Relaxed structures from a DFT study of PhSH adsorbed on diamond(100)-(2×1), with one H on each dimer atom

They can include metastable forms and reference structures, such as a clean host or a free molecule. Learned potentials proposed many of the starting structures, and made any amorphous part.

A slab (C134H38S), relaxed in r2SCAN+rVV10 with the first 64 atoms held:
173
Lattice="10.0616 0 0 0 10.0616 0 0 0 29" pbc="T T F"
H 0 0.053 5.001
H 2.515 0.054 5
H 5.031 0.055 5
H 7.546 0.054 5
H 0 2.539 5.028
H 2.516 2.54 5.028
H 5.031 2.541 5.029
H 7.546 2.54 5.028
H 0 5.085 5
H 2.516 5.085 5
H 5.031 5.085 5.001
H 7.546 5.085 5
H 0 7.57 5.028
H 2.517 7.57 5.029
H 5.031 7.57 5.028
H 7.545 7.57 5.029
C 0 0.473 6.012
C 2.515 0.473 6.011
C 5.031 0.474 6.012
C 7.546 0.473 6.011
C 0 2.096 6.029
C 2.515 2.097 6.029
C 5.031 2.097 6.03
C 7.546 2.097 6.029
C 0 5.504 6.012
C 2.515 5.504 6.012
C 5.031 5.504 6.012
C 7.546 5.504 6.012
C 0 7.127 6.03
C 2.516 7.127 6.03
C 5.031 7.127 6.029
C 7.546 7.127 6.03
C 1.258 0.11 6.818
C 3.773 0.11 6.818
C 6.288 0.11 6.818
C 8.804 0.11 6.818
C 1.258 2.446 6.843
C 3.773 2.446 6.844
C 6.289 2.446 6.844
C 8.804 2.446 6.843
C 1.258 5.141 6.818
C 3.773 5.141 6.819
C 6.288 5.141 6.819
C 8.804 5.141 6.818
C 1.258 7.477 6.843
C 3.774 7.477 6.843
C 6.288 7.477 6.843
C 8.804 7.477 6.843
C 1.258 3.808 7.638
C 3.773 3.808 7.638
C 6.289 3.808 7.638
C 8.804 3.808 7.638
C 1.258 8.839 7.638
C 3.773 8.839 7.638
C 6.288 8.839 7.638
C 8.804 8.839 7.638
C 1.258 1.258 7.823
C 3.773 1.258 7.823
C 6.288 1.258 7.823
C 8.804 1.258 7.823
C 1.258 6.289 7.823
C 3.773 6.289 7.824
C 6.288 6.289 7.824
C 8.804 6.289 7.823
C 0 3.809 8.563
C 2.515 3.809 8.563
C 5.031 3.809 8.563
C 7.546 3.809 8.563
C 0 8.839 8.563
C 2.515 8.839 8.563
C 5.03 8.839 8.563
C 7.546 8.839 8.563
C 0 1.261 8.675
C 2.515 1.261 8.675
C 5.03 1.261 8.675
C 7.546 1.261 8.675
C 0 6.292 8.675
C 2.515 6.292 8.675
C 5.03 6.292 8.676
C 7.546 6.292 8.675
C 0 2.556 9.457
C 2.515 2.556 9.457
C 5.031 2.556 9.456
C 7.546 2.556 9.456
C 0 7.587 9.457
C 2.515 7.587 9.457
C 5.031 7.587 9.457
C 7.546 7.587 9.457
C 0 0.008 9.568
C 2.515 0.008 9.569
C 5.031 0.008 9.568
C 7.546 0.008 9.568
C 0 5.039 9.569
C 2.515 5.039 9.569
C 5.031 5.039 9.569
C 7.546 5.039 9.569
C 1.258 2.558 10.308
C 3.773 2.558 10.308
C 6.288 2.558 10.307
C 8.804 2.558 10.308
C 1.258 7.589 10.309
C 3.773 7.589 10.309
C 6.288 7.589 10.309
C 8.804 7.589 10.309
C 1.258 0.009 10.494
C 3.773 0.009 10.493
C 6.288 0.009 10.493
C 8.804 0.009 10.493
C 1.258 5.04 10.495
C 3.773 5.039 10.495
C 6.288 5.04 10.495
C 8.804 5.04 10.495
C 1.258 1.37 11.288
C 3.774 1.371 11.288
C 6.288 1.371 11.287
C 8.803 1.371 11.288
C 1.258 3.706 11.314
C 3.773 3.706 11.313
C 6.288 3.706 11.313
C 8.804 3.706 11.314
C 1.258 6.402 11.29
C 3.773 6.402 11.29
C 6.288 6.402 11.29
C 8.804 6.402 11.29
C 1.257 8.738 11.314
C 3.773 8.738 11.312
C 6.288 8.739 11.313
C 8.803 8.738 11.313
C 0 1.72 12.102
C 2.515 1.719 12.101
C 5.031 1.72 12.102
C 7.545 1.719 12.101
C 0 3.343 12.12
C 2.516 3.342 12.12
C 5.031 3.342 12.118
C 7.546 3.342 12.119
C 0 6.753 12.103
C 2.515 6.753 12.103
C 5.031 6.754 12.103
C 7.546 6.754 12.103
C -0.001 8.376 12.12
C 2.516 8.376 12.119
C 5.031 8.377 12.119
C 7.545 8.377 12.121
H 2.519 1.276 13.102
H 5.032 1.279 13.103
H 7.544 1.273 13.099
H 10.06 1.274 13.102
H 0 3.764 13.131
H 2.518 3.76 13.133
H 5.032 3.759 13.13
H 7.544 3.763 13.131
H -0.001 6.313 13.106
H 2.515 6.312 13.106
H 5.031 6.311 13.105
H 7.546 6.312 13.106
H 2.517 8.799 13.13
H 5.03 8.802 13.127
H 7.548 8.801 13.13
H 10.058 8.797 13.131
H 8.647 1.67 15.553
C 4.144 0.183 15.711
C 6.445 0.904 15.738
C 3.719 1.506 15.72
H 2.662 1.741 15.712
C 6.02 2.233 15.74
C 4.663 2.526 15.731
H 4.345 3.562 15.732
H 5.823 8.905 15.701
H 3.419 9.439 15.692
C 5.498 9.939 15.716
S 8.148 0.446 15.79
H 6.748 3.036 15.754

A slab (C134H38S), relaxed in r2SCAN+rVV10 with the first 64 atoms held:
173
Lattice="10.0616 0 0 0 10.0616 0 0 0 29" pbc="T T F"
H 0 0.053 5.001
H 2.515 0.054 5
H 5.031 0.055 5
H 7.546 0.054 5
H 0 2.539 5.028
H 2.516 2.54 5.028
H 5.031 2.541 5.029
H 7.546 2.54 5.028
H 0 5.085 5
H 2.516 5.085 5
H 5.031 5.085 5.001
H 7.546 5.085 5
H 0 7.57 5.028
H 2.517 7.57 5.029
H 5.031 7.57 5.028
H 7.545 7.57 5.029
C 0 0.473 6.012
C 2.515 0.473 6.011
C 5.031 0.474 6.012
C 7.546 0.473 6.011
C 0 2.096 6.029
C 2.515 2.097 6.029
C 5.031 2.097 6.03
C 7.546 2.097 6.029
C 0 5.504 6.012
C 2.515 5.504 6.012
C 5.031 5.504 6.012
C 7.546 5.504 6.012
C 0 7.127 6.03
C 2.516 7.127 6.03
C 5.031 7.127 6.029
C 7.546 7.127 6.03
C 1.258 0.11 6.818
C 3.773 0.11 6.818
C 6.288 0.11 6.818
C 8.804 0.11 6.818
C 1.258 2.446 6.843
C 3.773 2.446 6.844
C 6.289 2.446 6.844
C 8.804 2.446 6.843
C 1.258 5.141 6.818
C 3.773 5.141 6.819
C 6.288 5.141 6.819
C 8.804 5.141 6.818
C 1.258 7.477 6.843
C 3.774 7.477 6.843
C 6.288 7.477 6.843
C 8.804 7.477 6.843
C 1.258 3.808 7.638
C 3.773 3.808 7.638
C 6.289 3.808 7.638
C 8.804 3.808 7.638
C 1.258 8.839 7.638
C 3.773 8.839 7.638
C 6.288 8.839 7.638
C 8.804 8.839 7.638
C 1.258 1.258 7.823
C 3.773 1.258 7.823
C 6.288 1.258 7.823
C 8.804 1.258 7.823
C 1.258 6.289 7.823
C 3.773 6.289 7.824
C 6.288 6.289 7.824
C 8.804 6.289 7.823
C 0 3.809 8.563
C 2.515 3.809 8.563
C 5.031 3.808 8.563
C 7.546 3.809 8.563
C 0 8.839 8.563
C 2.515 8.839 8.563
C 5.031 8.839 8.563
C 7.546 8.839 8.563
C 0 1.261 8.675
C 2.515 1.261 8.675
C 5.031 1.261 8.675
C 7.546 1.261 8.675
C 0 6.292 8.675
C 2.515 6.292 8.675
C 5.031 6.292 8.675
C 7.546 6.292 8.675
C 0 2.556 9.457
C 2.515 2.556 9.456
C 5.031 2.556 9.456
C 7.546 2.556 9.456
C 0 7.587 9.457
C 2.515 7.587 9.457
C 5.031 7.587 9.457
C 7.546 7.587 9.457
C 0 0.008 9.568
C 2.515 0.008 9.568
C 5.031 0.008 9.568
C 7.546 0.008 9.568
C 0 5.039 9.569
C 2.515 5.039 9.569
C 5.031 5.039 9.569
C 7.546 5.039 9.569
C 1.258 2.558 10.308
C 3.773 2.558 10.307
C 6.289 2.558 10.307
C 8.804 2.558 10.308
C 1.258 7.589 10.309
C 3.773 7.589 10.308
C 6.289 7.589 10.308
C 8.804 7.589 10.309
C 1.258 0.009 10.494
C 3.773 0.009 10.493
C 6.288 0.009 10.493
C 8.804 0.009 10.494
C 1.258 5.04 10.495
C 3.773 5.04 10.495
C 6.289 5.039 10.495
C 8.804 5.04 10.495
C 1.258 1.371 11.288
C 3.773 1.371 11.287
C 6.288 1.371 11.288
C 8.804 1.37 11.289
C 1.258 3.707 11.313
C 3.773 3.706 11.312
C 6.288 3.706 11.313
C 8.804 3.707 11.314
C 1.258 6.402 11.29
C 3.773 6.402 11.29
C 6.289 6.402 11.29
C 8.804 6.402 11.29
C 1.258 8.738 11.313
C 3.773 8.738 11.312
C 6.288 8.738 11.312
C 8.804 8.738 11.313
C 0 1.72 12.101
C 2.516 1.72 12.101
C 5.03 1.72 12.102
C 7.546 1.72 12.102
C 0 3.343 12.12
C 2.516 3.342 12.119
C 5.03 3.342 12.118
C 7.545 3.342 12.12
C 0 6.753 12.103
C 2.516 6.754 12.103
C 5.031 6.753 12.103
C 7.546 6.753 12.103
C 0.001 8.376 12.12
C 2.516 8.377 12.12
C 5.031 8.377 12.119
C 7.546 8.376 12.119
H 0.002 1.274 13.102
H 2.517 1.274 13.1
H 5.028 1.281 13.104
H 7.542 1.277 13.103
H 0.001 3.764 13.131
H 2.518 3.763 13.131
H 5.03 3.76 13.129
H 7.543 3.761 13.133
H 0.001 6.312 13.106
H 2.515 6.312 13.106
H 5.031 6.311 13.105
H 7.546 6.312 13.105
H 0.004 8.796 13.132
H 2.514 8.8 13.13
H 5.031 8.802 13.127
H 7.545 8.798 13.13
H 1.301 1.374 15.61
C 5.935 0.356 15.701
C 3.571 0.829 15.735
C 6.218 1.717 15.716
H 7.245 2.063 15.705
C 3.853 2.196 15.743
C 5.172 2.631 15.737
H 5.378 3.695 15.744
H 4.407 8.908 15.693
H 6.741 9.693 15.677
C 4.621 9.971 15.709
S 1.925 0.197 15.776
H 3.045 2.918 15.759

A slab (C134H38S), relaxed in r2SCAN+rVV10 with the first 64 atoms held:
173
Lattice="10.0616 0 0 0 10.0616 0 0 0 29" pbc="T T F"
H 0 0.053 5.001
H 2.515 0.054 5
H 5.031 0.055 5
H 7.546 0.054 5
H 0 2.539 5.028
H 2.516 2.54 5.028
H 5.031 2.541 5.029
H 7.546 2.54 5.028
H 0 5.085 5
H 2.516 5.085 5
H 5.031 5.085 5.001
H 7.546 5.085 5
H 0 7.57 5.028
H 2.517 7.57 5.029
H 5.031 7.57 5.028
H 7.545 7.57 5.029
C 0 0.473 6.012
C 2.515 0.473 6.011
C 5.031 0.474 6.012
C 7.546 0.473 6.011
C 0 2.096 6.029
C 2.515 2.097 6.029
C 5.031 2.097 6.03
C 7.546 2.097 6.029
C 0 5.504 6.012
C 2.515 5.504 6.012
C 5.031 5.504 6.012
C 7.546 5.504 6.012
C 0 7.127 6.03
C 2.516 7.127 6.03
C 5.031 7.127 6.029
C 7.546 7.127 6.03
C 1.258 0.11 6.818
C 3.773 0.11 6.818
C 6.288 0.11 6.818
C 8.804 0.11 6.818
C 1.258 2.446 6.843
C 3.773 2.446 6.844
C 6.289 2.446 6.844
C 8.804 2.446 6.843
C 1.258 5.141 6.818
C 3.773 5.141 6.819
C 6.288 5.141 6.819
C 8.804 5.141 6.818
C 1.258 7.477 6.843
C 3.774 7.477 6.843
C 6.288 7.477 6.843
C 8.804 7.477 6.843
C 1.258 3.808 7.638
C 3.773 3.808 7.638
C 6.289 3.808 7.638
C 8.804 3.808 7.638
C 1.258 8.839 7.638
C 3.773 8.839 7.638
C 6.288 8.839 7.638
C 8.804 8.839 7.638
C 1.258 1.258 7.823
C 3.773 1.258 7.823
C 6.288 1.258 7.823
C 8.804 1.258 7.823
C 1.258 6.289 7.823
C 3.773 6.289 7.824
C 6.288 6.289 7.824
C 8.804 6.289 7.823
C 0 3.808 8.563
C 2.515 3.809 8.563
C 5.031 3.809 8.563
C 7.546 3.809 8.563
C 0 8.839 8.563
C 2.515 8.839 8.563
C 5.031 8.839 8.563
C 7.546 8.839 8.563
C 0 1.261 8.675
C 2.515 1.261 8.675
C 5.031 1.261 8.675
C 7.546 1.261 8.675
C 0 6.292 8.675
C 2.515 6.292 8.675
C 5.031 6.292 8.676
C 7.546 6.292 8.675
C 0 2.556 9.457
C 2.515 2.556 9.456
C 5.031 2.556 9.456
C 7.546 2.556 9.457
C 0 7.586 9.457
C 2.515 7.586 9.457
C 5.031 7.586 9.457
C 7.546 7.587 9.457
C 0 0.008 9.568
C 2.515 0.008 9.568
C 5.031 0.008 9.568
C 7.546 0.008 9.568
C 0 5.039 9.569
C 2.515 5.039 9.569
C 5.031 5.039 9.57
C 7.546 5.039 9.569
C 1.258 2.558 10.308
C 3.773 2.558 10.307
C 6.289 2.558 10.308
C 8.804 2.558 10.308
C 1.258 7.589 10.308
C 3.773 7.589 10.308
C 6.288 7.589 10.309
C 8.804 7.589 10.309
C 1.258 0.009 10.493
C 3.773 0.009 10.493
C 6.289 0.009 10.493
C 8.804 0.009 10.493
C 1.258 5.039 10.495
C 3.773 5.039 10.495
C 6.288 5.04 10.495
C 8.804 5.04 10.495
C 1.258 1.37 11.287
C 3.773 1.371 11.286
C 6.288 1.37 11.287
C 8.804 1.37 11.288
C 1.258 3.705 11.314
C 3.773 3.705 11.314
C 6.288 3.706 11.314
C 8.804 3.706 11.314
C 1.258 6.402 11.29
C 3.773 6.402 11.29
C 6.288 6.402 11.29
C 8.804 6.402 11.29
C 1.258 8.738 11.312
C 3.773 8.738 11.312
C 6.288 8.739 11.313
C 8.804 8.739 11.314
C 0.001 1.719 12.102
C 2.516 1.717 12.101
C 5.03 1.718 12.1
C 7.546 1.719 12.101
C 0.001 3.342 12.12
C 2.516 3.34 12.12
C 5.031 3.341 12.119
C 7.546 3.342 12.12
C 0 6.753 12.103
C 2.515 6.754 12.103
C 5.031 6.754 12.104
C 7.546 6.754 12.103
C 0.001 8.377 12.12
C 2.515 8.377 12.119
C 5.03 8.378 12.12
C 7.546 8.377 12.12
H 0.004 1.276 13.103
H 2.518 1.274 13.1
H 5.028 1.271 13.098
H 7.544 1.272 13.101
H 0.001 3.761 13.132
H 2.516 3.757 13.133
H 5.029 3.761 13.132
H 7.546 3.764 13.131
H 0 6.312 13.106
H 2.515 6.313 13.106
H 5.031 6.313 13.106
H 7.546 6.313 13.106
H 0.002 8.799 13.13
H 2.516 8.801 13.126
H 5.032 8.803 13.13
H 7.542 8.798 13.131
H 6.211 1.882 15.47
C 4.175 0.761 15.734
C 3.528 1.998 15.75
H 3.916 8.686 15.693
H 1.455 8.799 15.73
C 3.418 9.649 15.723
C 2.031 9.717 15.742
S 5.931 0.601 15.758
H 0.303 0.935 15.772
C 1.385 0.886 15.761
C 2.141 2.053 15.761
H 4.107 2.914 15.755
H 1.649 3.019 15.765

A slab (C134H38S), relaxed in r2SCAN+rVV10 with the first 64 atoms held:
173
Lattice="10.0616 0 0 0 10.0616 0 0 0 29" pbc="T T F"
H 0 0.053 5.001
H 2.515 0.054 5
H 5.031 0.055 5
H 7.546 0.054 5
H 0 2.539 5.028
H 2.516 2.54 5.028
H 5.031 2.541 5.029
H 7.546 2.54 5.028
H 0 5.085 5
H 2.516 5.085 5
H 5.031 5.085 5.001
H 7.546 5.085 5
H 0 7.57 5.028
H 2.517 7.57 5.029
H 5.031 7.57 5.028
H 7.545 7.57 5.029
C 0 0.473 6.012
C 2.515 0.473 6.011
C 5.031 0.474 6.012
C 7.546 0.473 6.011
C 0 2.096 6.029
C 2.515 2.097 6.029
C 5.031 2.097 6.03
C 7.546 2.097 6.029
C 0 5.504 6.012
C 2.515 5.504 6.012
C 5.031 5.504 6.012
C 7.546 5.504 6.012
C 0 7.127 6.03
C 2.516 7.127 6.03
C 5.031 7.127 6.029
C 7.546 7.127 6.03
C 1.258 0.11 6.818
C 3.773 0.11 6.818
C 6.288 0.11 6.818
C 8.804 0.11 6.818
C 1.258 2.446 6.843
C 3.773 2.446 6.844
C 6.289 2.446 6.844
C 8.804 2.446 6.843
C 1.258 5.141 6.818
C 3.773 5.141 6.819
C 6.288 5.141 6.819
C 8.804 5.141 6.818
C 1.258 7.477 6.843
C 3.774 7.477 6.843
C 6.288 7.477 6.843
C 8.804 7.477 6.843
C 1.258 3.808 7.638
C 3.773 3.808 7.638
C 6.289 3.808 7.638
C 8.804 3.808 7.638
C 1.258 8.839 7.638
C 3.773 8.839 7.638
C 6.288 8.839 7.638
C 8.804 8.839 7.638
C 1.258 1.258 7.823
C 3.773 1.258 7.823
C 6.288 1.258 7.823
C 8.804 1.258 7.823
C 1.258 6.289 7.823
C 3.773 6.289 7.824
C 6.288 6.289 7.824
C 8.804 6.289 7.823
C 0 3.809 8.563
C 2.516 3.809 8.563
C 5.031 3.808 8.564
C 7.546 3.809 8.563
C 0 8.839 8.563
C 2.516 8.839 8.563
C 5.031 8.839 8.563
C 7.546 8.839 8.563
C 0 1.261 8.675
C 2.515 1.261 8.675
C 5.031 1.261 8.675
C 7.546 1.261 8.675
C 0 6.292 8.675
C 2.515 6.292 8.675
C 5.031 6.292 8.675
C 7.546 6.292 8.675
C 0 2.556 9.456
C 2.515 2.556 9.457
C 5.031 2.556 9.457
C 7.546 2.556 9.457
C 0 7.587 9.456
C 2.515 7.587 9.456
C 5.031 7.586 9.457
C 7.546 7.587 9.456
C 0 0.008 9.568
C 2.515 0.008 9.568
C 5.031 0.008 9.569
C 7.546 0.008 9.568
C 0 5.039 9.569
C 2.515 5.039 9.569
C 5.031 5.039 9.569
C 7.546 5.039 9.569
C 1.258 2.558 10.308
C 3.773 2.558 10.309
C 6.289 2.558 10.309
C 8.804 2.558 10.308
C 1.258 7.589 10.307
C 3.773 7.589 10.308
C 6.288 7.589 10.308
C 8.803 7.589 10.307
C 1.258 0.009 10.493
C 3.773 0.009 10.494
C 6.288 0.009 10.494
C 8.804 0.009 10.494
C 1.258 5.04 10.494
C 3.773 5.04 10.495
C 6.289 5.04 10.495
C 8.804 5.04 10.494
C 1.257 1.371 11.288
C 3.773 1.371 11.289
C 6.289 1.37 11.29
C 8.804 1.371 11.289
C 1.257 3.707 11.313
C 3.773 3.707 11.314
C 6.289 3.707 11.314
C 8.804 3.707 11.313
C 1.257 6.403 11.288
C 3.773 6.402 11.29
C 6.289 6.402 11.29
C 8.804 6.403 11.287
C 1.257 8.738 11.312
C 3.773 8.738 11.313
C 6.289 8.738 11.313
C 8.804 8.737 11.312
C 0 1.721 12.102
C 2.515 1.721 12.102
C 5.031 1.721 12.102
C 7.547 1.721 12.103
C 0 3.344 12.12
C 2.515 3.344 12.119
C 5.031 3.344 12.12
C 7.547 3.344 12.12
C -0.001 6.753 12.101
C 2.514 6.754 12.102
C 5.031 6.753 12.102
C 7.547 6.753 12.102
C -0.001 8.375 12.119
C 2.515 8.376 12.118
C 5.031 8.376 12.119
C 7.547 8.375 12.118
H 0.001 1.274 13.102
H 2.512 1.277 13.104
H 5.031 1.279 13.105
H 7.549 1.277 13.105
H 0.001 3.768 13.13
H 2.512 3.765 13.131
H 5.031 3.764 13.131
H 7.549 3.764 13.131
H -0.001 6.309 13.1
H 2.51 6.312 13.105
H 5.031 6.311 13.105
H 7.551 6.312 13.105
H 2.512 8.797 13.128
H 5.031 8.796 13.131
H 7.551 8.795 13.129
H 10.06 8.793 13.129
H 1.869 0.185 15.619
H 1.819 5.548 15.629
H 9.595 1.022 15.66
H 2.327 7.831 15.697
C 1.303 8.186 15.711
C 8.745 9.11 15.743
C 1.041 9.549 15.67
C 9.795 10.02 15.691
H 8.169 7.042 15.807
C 0.248 7.275 15.77
C 8.994 7.744 15.778
H 7.72 9.464 15.75
S 0.495 5.531 15.852
